Relaxed surfaces of NdOs2GeC (Cmcm)

Miller indices refer to the conventional cell with roughly a = 4.0 Å, b = 11.2 Å, c = 7.3 Å. A slab's termination, or an adsorbate's site, needn't be the most stable one. Unless it was free, the lattice is the bulk crystal's, which may come from another functional.

A (110) slab (4 C, 4 Ge, 4 Nd and 8 Os atoms), relaxed in RPBE:
20
Lattice="5.9616 0 0 0 7.3572 0 0 0 22.8162" pbc="T T F"
Nd 5.628 5.518 7.996
Ge 1.947 1.839 8.44
Os 2.84 4.176 8.985
Os 2.84 6.859 8.985
C 4.582 0.037 9.455
C 4.582 3.642 9.455
Os 0.387 0.447 10
Os 0.387 3.231 10
Ge 1.367 5.518 10.614
Nd 3.428 1.839 11.221
Nd 4.3 5.518 11.595
Ge 0.401 1.839 12.203
Os 1.38 4.126 12.817
Os 1.38 6.91 12.817
C 3.147 3.715 13.361
C 3.147 7.32 13.361
Os 4.888 0.498 13.832
Os 4.888 3.181 13.832
Ge 5.782 5.518 14.376
Nd 2.101 1.839 14.82

A (110) slab with CO added as an adsorbate (5 C, 4 Ge, 4 Nd, 1 O and 8 Os atoms), relaxed in RPBE with the first 11 atoms held:
22
Lattice="5.9616 0 0 0 7.3572 0 0 0 22.8162" pbc="T T F"
Nd 5.628 5.518 6.746
Ge 1.947 1.839 7.19
Os 2.84 4.176 7.735
Os 2.84 6.859 7.735
C 4.582 0.037 8.205
C 4.582 3.642 8.205
Os 0.387 0.447 8.75
Os 0.387 3.231 8.75
Ge 1.367 5.518 9.364
Nd 3.428 1.839 9.971
Nd 4.3 5.518 10.345
Ge 0.399 1.84 10.96
Os 1.437 4.122 11.543
Os 1.437 6.914 11.543
C 3.181 3.719 12.125
C 3.18 7.316 12.125
Os 4.935 0.474 12.63
Os 4.935 3.205 12.63
Ge 5.85 5.518 13.082
Nd 2.126 1.84 13.642
C 4.744 1.839 14.137
O 4.14 1.84 15.245

A (110) slab with CO added as an adsorbate (5 C, 4 Ge, 4 Nd, 1 O and 8 Os atoms), relaxed in RPBE with the first 11 atoms held:
22
Lattice="5.9616 0 0 0 7.3572 0 0 0 22.8162" pbc="T T F"
Nd 5.628 5.518 6.746
Ge 1.947 1.839 7.19
Os 2.84 4.176 7.735
Os 2.84 6.859 7.735
C 4.582 0.037 8.205
C 4.582 3.642 8.205
Os 0.387 0.447 8.75
Os 0.387 3.231 8.75
Ge 1.367 5.518 9.364
Nd 3.428 1.839 9.971
Nd 4.3 5.518 10.345
Ge 0.388 1.824 10.978
Os 1.378 4.118 11.522
Os 1.455 6.929 11.546
C 3.122 3.714 12.116
C 3.204 7.315 12.09
Os 4.879 3.241 12.534
Os 4.913 0.482 12.817
Ge 5.83 5.484 13.053
Nd 2.101 1.816 13.616
C 4.611 1.091 14.556
O 4.057 1.412 15.587
